Relaxed surfaces of In4As3S (I-42m)

Miller indices refer to the conventional cell with roughly a = 6.2 Å, c = 12.4 Å. A slab's termination, or an adsorbate's site, needn't be the most stable one. Unless it was free, the lattice is the bulk crystal's, which may come from another functional.

A (001) slab (18 As, 24 In and 6 S atoms), relaxed in r2SCAN+rVV10 with the first 24 atoms held:
48
Lattice="8.6647 0 0 0 8.6647 0 0 0 31.1305" pbc="T T F"
As 0 0 11.75
S 4.332 0 11.75
S 0 4.332 11.75
As 4.332 4.332 11.75
In 0 2.169 13.275
In 4.332 2.163 13.275
In 0 6.496 13.275
In 4.332 6.501 13.275
As 2.166 2.166 14.803
As 6.499 2.166 14.803
As 2.166 6.499 14.803
As 6.499 6.499 14.803
In 2.163 0 16.33
In 6.501 0 16.33
In 2.169 4.332 16.33
In 6.496 4.332 16.33
S 0 0 17.855
As 4.332 0 17.855
As 0 4.332 17.855
S 4.332 4.332 17.855
In 0 2.163 19.38
In 4.332 2.169 19.38
In 0 6.501 19.38
In 4.332 6.496 19.38
In 0 6.554 6.772
In 4.332 6.597 6.857
In 0 3.504 7.549
In 4.332 3.577 7.566
As 2.175 2.219 8.663
As 6.49 2.219 8.663
As 2.15 6.502 8.682
As 6.515 6.502 8.682
In 2.134 0.014 10.098
In 6.531 0.014 10.098
In 2.179 4.402 10.183
In 6.486 4.402 10.183
As 2.166 6.5 20.698
As 6.499 6.5 20.698
As 2.166 2.168 21.048
As 6.499 2.168 21.048
In 2.282 4.529 22.439
In 6.382 4.529 22.439
In 2.049 8.472 22.439
In 6.615 8.472 22.439
S 0 5.277 23.578
S 4.332 7.724 23.577
As 4.332 5.431 23.996
As 0 7.57 23.997

A (101) slab (18 As, 24 In and 6 S atoms), relaxed in r2SCAN+rVV10:
48
Lattice="6.1269 0 0 0 13.6614 0 0 0 30.7685" pbc="T T F"
S 0.045 5.322 7.519
As 2.925 8.154 8.335
As 0.063 1.065 8.397
In 1.136 3.42 8.514
In 3.724 10.656 8.675
In 4.584 6.254 9.162
In 1.735 12.805 9.258
As 3.232 4.029 9.992
As 6.103 10.868 9.973
In 1.48 8.709 10.44
In 4.751 1.855 10.483
As 6.122 6.727 11.323
As 3.147 13.623 11.395
In 1.632 4.748 11.977
In 4.688 11.588 12.059
S 3.077 9.533 12.632
S 0.087 2.692 12.651
In 4.628 7.511 13.319
In 1.611 0.678 13.372
As 3.125 5.452 14.047
As 0.099 12.284 14.084
In 4.662 3.393 14.667
In 1.609 10.2 14.667
As 3.134 1.35 15.417
As 0.071 8.151 15.351
In 1.598 6.108 16.102
In 4.672 12.962 16.102
As 0.062 4.049 16.722
As 3.162 10.878 16.685
In 1.565 1.99 17.449
In 4.674 8.823 17.397
S 3.15 6.809 18.117
S 0.013 13.63 18.137
In 1.625 11.574 18.709
In 4.696 4.753 18.791
As 3.058 2.775 19.446
As 0.083 9.539 19.374
In 4.544 0.792 20.328
In 1.688 7.646 20.286
As 0.169 5.472 20.776
As 3.04 12.294 20.795
In 4.799 10.357 21.51
In 1.521 3.247 21.606
In 0.661 12.507 22.094
In 4.199 6.081 22.255
As 5.988 1.347 22.433
As 3.127 8.436 22.372
S 3.108 4.179 23.25

A (103) slab (24 As, 32 In and 8 S atoms), relaxed in r2SCAN+rVV10:
64
Lattice="6.1269 0 0 0 22.0668 0 0 0 27.901" pbc="T T F"
S 0.088 3.486 7.465
As 6.055 7.792 7.881
As 2.914 18.625 7.905
In 1.124 5.507 8.257
In 3.795 16.102 8.308
As 2.989 0.832 8.593
As 0.164 12.091 8.645
In 4.139 20.606 9.035
In 1.202 9.75 9.063
In 4.627 2.84 9.235
In 1.798 14.131 9.281
As 3.197 5.078 9.798
As 6.105 16.088 9.755
In 4.682 7.263 10.083
In 1.479 18.24 10.067
S 3.246 9.428 10.646
S 0.038 20.394 10.691
In 1.657 0.524 10.842
In 4.878 11.654 10.861
As 0.034 2.536 11.421
As 3.177 13.571 11.523
In 1.614 4.625 11.856
In 4.68 15.707 11.913
As 0.115 6.793 12.195
As 3.054 17.815 12.221
In 1.656 8.896 12.718
In 4.596 19.894 12.768
As 3.079 22.046 13.043
As 0.11 11.019 13.08
In 4.684 2.027 13.526
In 1.662 13.089 13.602
S 3.186 4.18 13.92
S 0.122 15.263 13.981
In 4.725 6.354 14.299
In 1.621 17.416 14.375
As 3.173 8.425 14.821
As 0.015 19.464 14.858
In 1.532 21.616 15.133
In 4.72 10.547 15.183
As 6.117 1.629 15.68
As 3.179 12.65 15.706
In 1.616 3.736 15.988
In 4.677 14.818 16.045
As 0.113 5.872 16.378
As 3.097 16.907 16.48
In 1.814 7.789 17.04
In 4.721 18.919 17.059
S 3.101 21.116 17.21
S 0.182 10.015 17.255
In 4.542 1.203 17.834
In 1.619 12.18 17.818
As 3.041 3.356 18.146
As 0.134 14.365 18.103
In 4.861 5.312 18.62
In 1.564 16.603 18.666
In 4.265 9.694 18.838
In 1.076 20.904 18.866
As 3.227 7.352 19.256
As 6.052 18.611 19.308
In 0.731 3.341 19.593
In 4.187 13.936 19.644
As 5.977 0.818 19.996
As 2.992 11.651 20.02
S 3.151 15.957 20.436

A (323) slab (21 As, 28 In and 7 S atoms), relaxed in r2SCAN+rVV10 with the first 22 atoms held:
56
Lattice="11.4508 0 0 -4.8712 12.7635 0 0 0 25.1198" pbc="T T F"
In 8.18 2.416 10.5
S 4.917 6.288 10.698
In 4.094 3.781 10.894
As 0.831 7.649 11.09
In 0.005 5.139 11.289
As -3.255 9.01 11.482
In 7.368 6.499 11.677
As 4.109 10.371 11.874
In 3.286 7.859 12.068
S 0.023 11.732 12.266
In -0.801 9.224 12.462
As 0.808 0.329 12.658
In 6.562 10.582 12.857
As 8.173 1.69 13.05
In 2.473 11.942 13.245
As 4.086 3.051 13.442
In 3.263 0.539 13.636
S 0 4.412 13.834
In 10.627 1.904 14.031
As 7.365 5.772 14.227
In 6.539 3.262 14.426
As 3.278 7.133 14.619
As 2.501 7.197 7.004
S -1.518 8.419 7.814
As 5.865 9.808 7.841
In -1.592 5.876 7.916
In 1.201 5.255 8.047
As 1.7 11.226 8.21
In 4.555 7.711 8.457
As -2.363 12.391 8.512
In 0.903 8.775 8.576
In -3.213 9.96 9.006
S 9.847 0.87 9.342
In 4.091 11.206 9.306
As 5.776 2.422 9.395
In 0.028 12.694 9.611
As 1.632 3.525 9.994
In 0.858 0.897 10.051
As 8.991 4.942 10.304
In 2.382 4.653 14.883
As -1.069 8.599 15.058
In -1.609 5.978 15.16
S 6.594 9.763 15.198
In 1.46 8.842 15.354
As 2.631 11.159 15.801
In 5.809 7.264 16.207
As -1.654 12.616 16.224
In 5.781 0.215 16.445
As 10.626 0.693 16.439
In 1.513 1.785 16.85
S 6.733 2.532 16.891
In -2.787 9.9 17.024
In 9.277 2.779 17.095
In 5.165 10.683 17.296
As 1.499 4.325 17.425
As -0.879 4.999 17.568

A (103) slab (12 As, 16 In and 4 S atoms), relaxed in r2SCAN+rVV10 with the first 12 atoms held:
32
Lattice="6.1269 0 0 -3.0634 11.0334 0 0 0 27.477" pbc="T T F"
In 1.534 4.635 11.41
As 0 6.757 11.831
In 1.534 8.878 12.253
As 0 10.997 12.679
In 4.593 2.087 13.102
S 3.063 4.205 13.526
In -1.534 6.323 13.951
As 3.063 8.446 14.374
In -1.53 10.565 14.8
As 0 1.653 15.222
In 1.534 3.775 15.643
As 0 5.894 16.069
As -0.198 7.64 7.504
In 0.664 5.097 7.878
As 3.152 0.978 8.216
In 1.056 9.623 8.611
In 4.781 3.051 8.794
As 3.01 5.055 9.294
In -1.591 7.194 9.686
S 3.123 9.38 10.233
In 1.729 0.551 10.427
As 0.031 2.503 11.043
In 1.663 7.89 16.573
S 0.074 10.09 16.859
In 4.641 1.202 17.387
As 3.145 3.369 17.685
In -1.521 5.585 18.245
In -1.956 9.785 18.463
As 2.928 7.549 18.863
In 1.084 2.982 19.251
As -0.145 0.723 19.619
S 0.044 4.997 20.049

A (111) slab (18 As, 24 In and 6 S atoms), relaxed in r2SCAN+rVV10 with the first 20 atoms held:
48
Lattice="8.6647 0 0 -4.3324 12.9563 0 0 0 26.0782" pbc="T T F"
In -2.169 12.945 10.742
In 2.169 12.945 10.742
As -2.166 7.906 11.253
As 2.166 7.906 11.253
In 0 9.345 11.766
In 4.332 9.347 11.761
As 0 4.305 12.274
S 4.332 4.305 12.274
In 2.169 5.743 12.784
In 6.496 5.743 12.784
As 2.166 0.704 13.294
As 6.499 0.704 13.294
In 0 2.142 13.808
In 4.332 2.144 13.802
S 0 10.059 14.315
As 4.332 10.059 14.315
In -2.163 11.496 14.825
In 2.163 11.496 14.825
As 2.166 6.458 15.336
As 6.499 6.458 15.336
As -2.134 9.035 7.048
As 2.134 9.035 7.048
As 4.332 5.458 8.096
In 4.332 9.915 8.088
In 0 10.009 8.134
S 0 5.64 8.487
In -2.222 6.909 8.725
In 2.222 6.909 8.725
As 2.132 1.966 9.043
As 6.533 1.966 9.043
In 4.332 3.326 9.65
In 0 3.361 9.757
S 4.332 11.427 10.267
As 0 11.479 10.307
In 4.332 7.83 15.725
In 0 7.822 15.754
S 0 2.909 16.145
As 4.332 3.061 16.266
In 4.332 0.629 17.123
As -2.326 12.383 17.335
As 2.326 12.383 17.335
In 2.011 4.375 17.43
In 6.653 4.375 17.43
S 4.332 8.764 18.139
In -2.028 9.937 18.063
In 2.028 9.937 18.063
In 0 1.42 18.372
As 0 8.322 18.398

A (213) slab (15 As, 20 In and 5 S atoms), relaxed in r2SCAN+rVV10 with the first 16 atoms held:
40
Lattice="7.4862 0 0 2.5072 13.4687 0 0 0 25.4209" pbc="T T F"
As 6.215 0.237 10.579
In 2.48 11.383 10.866
S 2.472 2.327 11.148
In 3.716 0.008 11.432
As 6.215 4.417 11.716
In 7.462 2.096 11.998
As 2.472 6.508 12.284
In 3.716 4.183 12.567
As 6.215 8.598 12.852
In 7.459 6.275 13.139
S 2.472 10.688 13.421
In 3.716 8.369 13.705
As 6.215 12.779 13.989
In 7.462 10.457 14.271
As 7.451 1.4 14.557
In 3.716 12.544 14.84
As 1.19 1.568 7.011
As 4.928 3.561 7.608
In 5.358 13.259 7.949
As 1.216 5.634 8.147
In 6.415 1.56 8.301
In 2.462 3.379 8.524
In 6.292 5.258 9.145
S 4.979 7.486 9.157
As 8.796 9.675 9.268
In 2.44 7.329 9.711
As 4.991 11.603 10.044
In 6.407 9.272 10.263
As 3.487 3.412 15.122
In 4.966 1.208 15.388
S 7.352 5.535 15.583
In 4.879 5.497 15.791
As 3.535 7.698 16.285
In 1.014 3.016 16.723
As 7.544 9.595 16.775
In 4.934 9.812 16.982
In 8.719 11.841 17.417
As 3.824 12.1 17.454
S 4.959 0.407 17.723
In 8.523 6.995 17.724

A (215) slab (18 As, 24 In and 6 S atoms), relaxed in r2SCAN+rVV10 with the first 18 atoms held:
48
Lattice="11.4508 0 0 -3.2551 10.9784 0 0 0 25.0496" pbc="T T F"
In -2.45 9.524 10.587
As 2.447 5.012 10.816
In -0.005 5.991 11.044
As 4.894 1.475 11.272
In 2.44 2.452 11.502
As 4.086 8.917 11.728
In 1.632 9.891 11.954
S 6.533 5.381 12.183
In 4.083 6.356 12.41
As 8.981 1.844 12.639
In 6.528 2.823 12.867
As 8.173 9.286 13.095
In 5.718 10.262 13.326
As -0.831 5.749 13.551
In 8.165 6.724 13.777
S 1.616 2.213 14.007
In -0.834 3.188 14.233
As 0.808 9.655 14.462
As 4.377 0.467 7.112
As 3.495 7.694 7.546
As 6.055 4.275 7.944
In 2.575 2.291 7.961
In 1.501 9.174 8.241
In 3.627 5.143 8.413
In 5.99 1.786 8.757
As 7.599 8.229 8.815
S 8.276 0.673 8.87
As 10.001 4.726 9.248
In 5.134 9.039 9.232
In 7.561 5.692 9.542
As 0.875 1.119 9.887
In 9.883 2.238 10.125
S 0.038 8.548 10.418
In -1.618 10.546 14.744
In 3.502 3.73 15.035
As 3.278 6.277 15.001
In 0.735 7.109 15.155
As 5.69 2.377 15.385
S 4.936 10.051 15.729
As 7.135 6.496 16.219
In 7.627 3.927 16.281
In 10.036 0.46 16.66
In 2.245 10.699 16.727
As 10.03 3.059 16.834
In -2.266 7.898 17.068
In 4.62 7.614 17.244
As -2.323 10.516 17.298
S -0.104 6.911 17.468
